Relaxed surfaces of LiGaCr4O8 (F-43m)

Miller indices refer to the conventional cell with roughly a = 8.3 Å. A slab's termination, or an adsorbate's site, needn't be the most stable one. Unless it was free, the lattice is the bulk crystal's, which may come from another functional.

A (100) slab (16 Cr, 4 Ga, 4 Li and 32 O atoms), relaxed in r2SCAN+U with the first 25 atoms held:
56
Lattice="5.8306 0 0 0.0178 5.8306 0 0 0 29.8641" pbc="T T F"
O 0.017 1.586 11.439
Cr 1.43 2.926 11.361
Cr 4.418 2.904 11.361
O 5.831 4.245 11.439
Ga 2.915 0 12.372
O 1.339 2.903 13.305
O 4.51 2.928 13.305
Cr 5.824 1.494 13.382
Cr 0.024 4.337 13.382
O 1.39 0.002 13.463
O 4.458 5.829 13.463
Li 2.924 2.915 14.442
O 0.006 1.39 15.422
O 5.842 4.44 15.422
Cr 4.337 0.011 15.502
Cr 1.512 5.82 15.502
O 2.907 1.33 15.58
O 2.941 4.501 15.58
Ga 0.009 2.915 16.513
O 1.586 0.012 17.446
O 4.263 5.818 17.446
Cr 2.931 1.421 17.523
Cr 2.918 4.409 17.523
O 1.534 2.913 17.604
O 4.315 2.917 17.604
O 0.013 1.331 7.237
O 0.028 4.505 7.241
Cr 4.38 0.006 7.337
O 2.876 1.274 7.34
O 2.919 4.562 7.329
Cr 1.464 5.829 7.352
Ga 0.012 2.916 8.168
O 1.592 0.017 9.229
Cr 2.931 1.443 9.245
Cr 2.912 4.388 9.247
O 4.247 5.818 9.223
O 1.531 2.91 9.347
O 4.316 2.919 9.34
Li 5.823 0.001 10.299
O 2.92 1.532 11.31
O 2.93 4.298 11.312
Li 0 0.015 18.523
O 2.917 1.541 19.58
Cr 1.433 2.923 19.621
Cr 4.416 2.896 19.619
O 2.931 4.288 19.579
O 0.02 1.596 19.665
O 5.827 4.245 19.681
Ga 2.915 -0.001 20.665
Cr 0.019 4.428 21.548
Cr 5.829 1.421 21.608
O 1.3 2.923 21.616
O 4.548 2.945 21.617
O 1.395 5.819 21.708
O 4.471 5.821 21.708
Li 2.924 2.988 22.343

A (100) slab (16 Cr, 4 Ga, 4 Li and 32 O atoms, net moment 0.3 μB), relaxed in r2SCAN+U with the first 25 atoms held:
56
Lattice="5.8306 0 0 0.0178 5.8306 0 0 0 29.8641" pbc="T T F"
O 0.017 1.586 11.439
Cr 1.43 2.926 11.361
Cr 4.418 2.904 11.361
O 5.831 4.245 11.439
Ga 2.915 0 12.372
O 1.339 2.903 13.305
O 4.51 2.928 13.305
Cr 5.824 1.494 13.382
Cr 0.024 4.337 13.382
O 1.39 0.002 13.463
O 4.458 5.829 13.463
Li 2.924 2.915 14.442
O 0.006 1.39 15.422
O 5.842 4.44 15.422
Cr 4.337 0.011 15.502
Cr 1.512 5.82 15.502
O 2.907 1.33 15.58
O 2.941 4.501 15.58
Ga 0.009 2.915 16.513
O 1.586 0.012 17.446
O 4.263 5.818 17.446
Cr 2.931 1.421 17.523
Cr 2.918 4.409 17.523
O 1.534 2.913 17.604
O 4.315 2.917 17.604
O 5.832 1.328 7.239
O 0.017 4.502 7.239
Cr 4.382 0.002 7.345
O 2.901 1.272 7.336
O 2.946 4.559 7.336
Cr 1.466 5.828 7.345
Ga 0.009 2.915 8.168
O 1.597 0.015 9.227
Cr 2.934 1.443 9.246
Cr 2.914 4.388 9.246
O 4.251 5.816 9.227
O 1.532 2.911 9.344
O 4.316 2.92 9.343
Li 0 0 10.299
O 2.92 1.532 11.311
O 2.929 4.299 11.311
Li 0 0.015 18.523
O 2.917 1.542 19.579
Cr 1.433 2.923 19.622
Cr 4.416 2.896 19.618
O 2.931 4.289 19.581
O 0.02 1.595 19.666
O 5.827 4.244 19.68
Ga 2.916 0.006 20.665
Cr 0.019 4.425 21.547
Cr 5.829 1.419 21.61
O 1.3 2.921 21.617
O 4.549 2.943 21.617
O 1.397 5.814 21.711
O 4.471 5.816 21.71
Li 2.924 3.076 22.334

A (310) slab (32 Cr, 8 Ga, 8 Li and 64 O atoms), relaxed in r2SCAN+U:
112
Lattice="8.2818 0 0 0 13.0217 0 0 0 26.1469" pbc="T T F"
O 7.388 2.422 7.159
O 2.909 2.086 7.322
Cr 0.925 2.163 7.376
Li 7.761 4.553 7.5
O 5.074 4.053 7.884
O 1.18 3.917 7.952
Cr 3.147 3.935 7.98
Ga 6.137 2.635 8.471
O 3.201 5.805 8.516
O 7.121 5.895 8.628
Cr 5.151 5.864 8.67
O 1.151 1.402 9.073
Cr 3.164 1.451 9.12
O 5.083 1.31 9.16
O 0.95 7.864 9.206
O 5.333 7.678 9.28
Cr 7.263 7.759 9.3
O 2.994 3.226 9.742
Cr 1.048 3.256 9.841
Ga 2.085 6.544 9.784
O 7.357 9.65 9.792
O 7.318 3.305 9.886
Cr 1.043 9.675 9.934
Li 0.172 0.036 9.995
O 2.985 9.771 9.976
O 0.99 5.135 10.52
Cr 7.24 5.229 10.493
O 5.297 5.289 10.463
O 1.188 11.564 10.478
O 5.098 11.728 10.474
Cr 3.172 11.566 10.551
O 3.172 0.583 10.968
Cr 5.225 0.617 11.045
Ga 6.21 10.377 11.04
Cr 5.199 7.129 11.129
O 7.155 7.083 11.064
O 7.171 0.68 11.189
Li 4.173 3.892 11.181
O 3.169 7.166 11.219
O 0.998 2.638 11.736
O 5.29 2.454 11.809
Cr 7.223 2.545 11.761
O 5.124 9.02 11.83
Cr 3.1 9.104 11.797
O 1.15 9.183 11.753
O 2.998 11.001 12.333
Ga 2.11 1.258 12.379
O 7.315 4.504 12.391
Cr 1.054 11.019 12.382
O 7.316 11.076 12.443
Cr 1.071 4.571 12.484
Li 0.042 7.767 12.456
O 3.011 4.581 12.565
Cr 7.222 0.002 13.03
O 5.286 0.084 12.951
Cr 3.081 6.449 13.117
O 5.13 6.536 13.095
O 0.989 12.937 13.052
O 1.145 6.367 13.196
O 7.152 1.87 13.582
Cr 5.212 1.88 13.663
O 3.175 8.396 13.704
Li 4.183 11.706 13.691
O 3.174 1.947 13.756
Ga 6.251 5.193 13.767
Cr 5.194 8.454 13.765
O 7.139 8.472 13.813
O 1.149 3.997 14.338
Cr 7.241 10.369 14.35
O 0.983 10.453 14.317
O 5.139 3.813 14.411
Cr 3.082 3.906 14.386
O 5.291 10.29 14.394
O 7.31 12.307 14.928
Li 0.032 2.559 14.966
O 3.03 5.771 14.958
Cr 1.058 12.344 15.018
Cr 1.085 5.834 15.102
Ga 2.069 9.096 15.107
O 3.014 12.39 15.083
O 7.312 5.868 15.178
O 5.131 1.316 15.627
Cr 7.313 7.907 15.596
O 1.156 1.162 15.684
Cr 3.099 1.222 15.654
O 0.957 7.745 15.673
O 5.329 7.909 15.669
Li 4.313 6.415 16.152
O 7.126 9.702 16.171
Cr 5.184 9.798 16.213
O 3.177 3.146 16.261
Cr 5.189 3.195 16.306
O 7.135 3.225 16.405
O 3.216 9.823 16.355
Ga 6.226 12.928 16.363
Cr 3.122 11.714 16.847
O 5.091 11.608 16.941
O 1.192 11.795 16.867
Cr 7.305 5 17.027
O 0.942 5.141 16.987
O 5.292 5.049 17.074
Cr 1.01 0.587 17.477
O 2.98 0.556 17.519
O 7.342 0.646 17.631
Ga 1.996 3.816 17.676
O 5.32 2.534 18.194
Cr 7.288 2.516 18.167
O 0.933 2.398 18.263
Li 3.62 1.898 18.647
Cr 5.066 4.288 18.771
O 7.05 4.365 18.825
O 3.247 4.029 18.988

A (311) slab (40 Cr, 10 Ga, 10 Li and 80 O atoms), relaxed in r2SCAN+U with the first 56 atoms held:
140
Lattice="10.1284 0 0 -3.4256 11.1641 0 0 0 27.3286" pbc="T T F"
O 3.535 1.024 11.429
O 8.435 1.067 11.42
O 7.63 3.719 11.424
O 1.822 6.606 11.429
O 6.722 6.649 11.42
O 5.917 9.301 11.424
O 2.568 3.791 11.537
O 0.855 9.374 11.537
Li 1.692 0.483 11.775
Li -0.021 6.065 11.775
Cr 5.072 0.018 12.072
Cr 4.228 2.727 12.067
Cr -0.823 2.781 12.12
Cr 3.359 5.6 12.072
Cr 2.516 8.309 12.067
Cr -2.536 8.363 12.12
Ga 6.737 5.049 12.397
Ga 5.024 10.631 12.397
O 5.831 1.742 12.563
O 4.119 7.324 12.563
O 4.967 4.52 12.719
O 3.254 10.102 12.719
O 0.753 1.858 12.792
O -0.003 4.408 12.804
O -0.96 7.44 12.792
O -1.716 9.99 12.804
Cr 1.639 3.505 13.33
Cr -0.074 9.087 13.33
O 8.594 2.541 13.919
O 3.366 2.583 13.91
O 2.561 5.235 13.914
O 6.881 8.123 13.919
O 1.653 8.165 13.91
O 0.848 10.817 13.914
O 7.627 5.308 14.027
O 5.914 10.89 14.027
Li 6.751 2 14.265
Li 5.039 7.582 14.265
Cr 0.002 1.535 14.562
Cr -0.841 4.244 14.557
Cr 4.236 4.297 14.61
Cr -1.711 7.117 14.562
Cr -2.554 9.826 14.557
Cr 2.523 9.879 14.61
Ga 3.38 0.983 14.887
Ga 1.667 6.565 14.887
O 0.762 3.258 15.053
O -0.951 8.84 15.053
O 1.61 0.454 15.209
O -0.103 6.036 15.209
O 6.768 0.342 15.294
O 5.812 3.374 15.282
O 5.056 5.924 15.294
O 4.099 8.956 15.282
Cr 6.698 5.022 15.82
Cr 4.985 10.604 15.82
Cr 7.708 5.4 7.289
Cr 5.995 10.983 7.289
O -0.975 4.451 7.747
O -2.688 10.033 7.747
O 0.026 1.374 7.77
O -1.687 6.956 7.77
Cr 1.688 0.49 8.486
Cr -0.024 6.072 8.486
O 6.843 5.084 8.86
O 5.13 10.666 8.86
O 2.565 2.156 8.97
O 1.63 5.171 8.964
O 0.852 7.738 8.97
O -0.083 10.753 8.964
O 7.707 2.296 9.149
O 5.995 7.878 9.149
Li 5.13 4.573 9.526
Li 3.417 10.155 9.526
Cr 9.263 1.263 9.599
Cr 8.422 4.025 9.59
Cr 7.55 6.845 9.599
Cr 6.709 9.607 9.59
Cr 4.166 1.241 9.68
Cr 2.453 6.823 9.68
Ga 1.706 3.544 9.869
Ga -0.007 9.126 9.869
O 0.745 0.22 10.073
O -0.967 5.802 10.073
O -0.088 3.009 10.212
O -1.8 8.591 10.212
O 5.799 0.34 10.264
O 5.048 2.88 10.279
O 4.087 5.922 10.264
O 3.336 8.462 10.279
Cr 6.712 1.988 10.815
Cr 4.999 7.57 10.815
O 9.352 1.167 16.385
O 3.522 4.062 16.405
O 8.442 4.115 16.383
O 7.639 6.749 16.385
O 1.809 9.644 16.405
O 6.729 9.697 16.383
O 4.255 1.238 16.517
O 2.542 6.82 16.517
Li 1.676 3.521 16.685
Li -0.037 9.103 16.685
Cr 0.872 0.232 17.085
Cr 5.935 0.219 17.079
Cr 5.083 3.024 17.079
Cr -0.841 5.814 17.085
Cr 4.222 5.801 17.079
Cr 3.37 8.606 17.079
Ga 8.411 2.488 17.389
Ga 6.698 8.07 17.389
O 5.828 4.779 17.542
O 4.115 10.361 17.542
O 6.68 1.981 17.601
O 4.967 7.563 17.601
O 1.695 1.877 17.775
O 0.735 4.881 17.767
O -0.018 7.459 17.775
O -0.978 10.463 17.767
Cr 3.381 0.967 18.366
Cr 1.669 6.549 18.366
O 3.307 5.571 18.848
O 1.595 11.153 18.848
O 4.214 2.689 18.854
O -1.607 5.546 18.902
O 2.501 8.271 18.854
O -3.32 11.128 18.902
O -0.815 2.753 18.985
Li 6.801 4.964 19.025
O -2.528 8.335 18.985
Li 5.088 10.546 19.025
Ga 2.987 3.887 19.308
Ga 1.274 9.469 19.308
Cr 0.818 1.714 19.444
Cr -0.895 7.296 19.444
Cr -0.025 4.516 19.459
Cr -1.738 10.098 19.459
O 2.348 0.674 20.012
O 0.635 6.256 20.012
O 1.459 3.435 20.141
O -0.253 9.017 20.141

A (210) slab (24 Cr, 6 Ga, 6 Li and 48 O atoms), relaxed in r2SCAN+U with the first 31 atoms held:
84
Lattice="8.2331 0 0 4.1166 9.2541 0 0 0 26.4223" pbc="T T F"
O 1.111 2.376 11.036
Li 4.117 5.569 11.364
O 9.344 8.762 11.691
Cr 9.296 4.152 11.83
O 7.253 4.253 11.809
Cr 11.287 8.795 11.798
O 3.006 4.047 11.869
O 5.097 8.838 11.892
Ga 6.175 2.795 12.287
Cr 1.063 1.438 12.744
O 3.006 1.544 12.706
O 9.213 6.006 12.683
O 7.253 1.338 12.766
Cr 7.171 6.049 12.776
O 5.227 6.082 12.884
Li 4.117 0.021 13.211
O 9.344 3.214 13.539
Cr 3.054 3.247 13.646
O 5.097 3.29 13.739
O 7.122 7.752 13.716
Cr 5.179 7.858 13.678
O 11.369 7.959 13.657
Ga 10.291 6.501 14.135
O 0.98 0.458 14.531
Cr 7.171 0.501 14.624
O 3.136 5.043 14.613
Cr 5.179 5.144 14.592
O 7.122 5.25 14.554
O 5.227 0.534 14.731
Li 8.233 3.727 15.059
O 5.227 6.92 15.386
O 9.148 4.584 7.213
O 5.324 4.277 7.354
Cr 7.324 4.313 7.378
Li 8.787 6.668 7.872
Cr 5.134 6.033 8.24
O 7.094 5.971 8.195
O 3.191 6.15 8.169
Ga 2.147 4.637 8.561
Cr 5.111 3.386 9.048
O 7.124 3.378 8.983
O 5.066 7.824 9.026
O 3.197 3.242 9.083
O 9.37 7.914 9.149
Cr 11.347 7.829 9.16
Li 8.089 1.912 9.753
O 5.251 5.071 9.872
O 7.085 0.343 9.971
O 3.179 0.52 10.006
Cr 7.201 5.107 10.009
O 9.212 5.158 10.043
Cr 5.096 0.381 10.05
Ga 6.178 8.372 10.42
O 5.117 2.288 10.774
Cr 3.05 2.327 10.896
O 7.266 6.877 10.896
Cr 9.288 6.964 10.92
O 11.234 7.085 10.881
O 7.124 2.207 15.513
Cr 5.171 2.329 15.549
O 3.141 2.417 15.483
Cr 7.174 6.959 15.566
O 9.223 6.995 15.598
Ga 2.074 0.935 16.058
O 5.102 4.157 16.349
O 7.299 8.767 16.397
Cr 9.232 8.913 16.38
O 11.223 8.959 16.414
Cr 3.088 4.187 16.453
O 9.372 4.22 16.529
Li 4.016 7.39 16.766
O 5.262 1.354 17.21
Cr 7.212 1.501 17.273
O 7.305 6.017 17.296
O 0.944 1.482 17.397
O 2.985 5.935 17.403
Cr 9.221 5.901 17.371
Ga 6.213 4.635 17.917
O 7.32 3.168 18.232
Cr 9.277 3.289 18.194
O 2.994 3.384 18.205
Cr 3.25 5.023 19.043
O 9.431 5.037 19.045
O 5.047 5.136 19.2

A (100) slab (32 Cr, 8 Ga, 8 Li and 64 O atoms), relaxed in r2SCAN+U with the first 54 atoms held:
112
Lattice="5.8306 0 0 -0.0356 11.6612 0 0 0 30.8436" pbc="T T F"
O 4.44 0.002 12.26
Cr 0.006 1.494 12.341
Cr 5.806 4.337 12.341
O 1.373 5.829 12.26
O 4.422 5.833 12.26
Cr -0.011 7.325 12.341
Cr 5.788 10.167 12.341
O 1.355 11.659 12.26
O 1.321 2.928 12.418
O 4.492 2.903 12.418
O 4.474 8.734 12.418
O 1.303 8.758 12.418
Ga 2.915 0 13.351
Ga 2.897 5.831 13.351
O 5.813 1.586 14.285
O -0.001 4.245 14.285
O 5.796 7.416 14.285
O -0.018 10.076 14.285
O 2.913 1.525 14.442
Cr 1.412 2.904 14.362
Cr 4.4 2.926 14.362
O 2.9 4.306 14.442
O 2.895 7.355 14.442
Cr 1.395 8.735 14.362
Cr 4.383 8.757 14.362
O 2.882 10.136 14.442
Li 0 0 15.422
Li -0.018 5.831 15.422
O 1.516 2.917 16.401
O 4.297 2.913 16.401
O 1.498 8.748 16.401
O 4.279 8.744 16.401
Cr 2.9 1.421 16.482
Cr 2.913 4.409 16.482
Cr 2.882 7.252 16.482
Cr 2.895 10.24 16.482
O 4.245 0.012 16.559
O 1.568 5.818 16.559
O 4.227 5.843 16.559
O 1.55 11.649 16.559
Ga -0.009 2.915 17.492
Ga -0.027 8.746 17.492
O 2.924 1.33 18.425
O 2.889 4.501 18.425
O 2.906 7.16 18.425
O 2.871 10.331 18.425
Cr 1.494 0.011 18.503
Cr 1.476 5.842 18.503
Cr 4.319 5.82 18.503
Cr 4.301 11.65 18.503
O 5.824 1.39 18.583
O -0.012 4.44 18.583
O 5.807 7.221 18.583
O -0.029 10.271 18.583
Li -0.035 11.657 7.509
O 1.551 2.897 8.173
O 4.262 2.897 8.174
O 1.533 8.764 8.174
O 4.245 8.765 8.173
O 4.206 0.01 8.26
Cr 2.904 1.514 8.326
Cr 2.911 4.371 8.296
O 1.624 5.816 8.287
O 4.171 5.845 8.287
Cr 2.884 7.291 8.296
Cr 2.891 10.147 8.326
O 1.589 11.651 8.26
Ga -0.008 2.955 9.161
Ga -0.027 8.706 9.162
Cr 1.476 0.014 10.238
O 2.928 1.317 10.195
O 2.887 4.5 10.18
Cr 1.463 5.843 10.212
Cr 4.332 5.818 10.212
O 2.908 7.161 10.18
O 2.867 10.344 10.195
Cr 4.319 11.647 10.238
O 5.823 1.386 10.293
O -0.01 4.445 10.311
O 5.805 7.216 10.311
O -0.028 10.275 10.293
Li 2.907 2.929 11.305
Li 2.888 8.732 11.305
Li 2.905 2.909 19.539
Li 2.89 8.752 19.538
O 4.44 0.003 20.539
O 1.364 5.827 20.543
O 4.431 5.834 20.543
O 1.355 11.658 20.539
Cr 0.009 1.471 20.629
Cr 5.804 4.346 20.608
Cr -0.008 7.315 20.608
Cr 5.786 10.19 20.629
O 1.313 2.941 20.657
O 4.497 2.909 20.654
O 4.482 8.72 20.657
O 1.298 8.752 20.653
Ga 2.915 0 21.69
Ga 2.898 5.831 21.668
Cr 1.478 2.89 22.532
Cr 4.334 2.907 22.531
Cr 1.461 8.755 22.531
Cr 4.317 8.77 22.533
O 2.91 1.574 22.647
O 5.81 1.657 22.552
O -0.002 4.219 22.588
O 5.798 7.442 22.588
O -0.016 10.005 22.552
O 2.885 10.087 22.647
O 2.901 4.285 22.687
O 2.893 7.377 22.687
Li -0.007 5.831 23.357
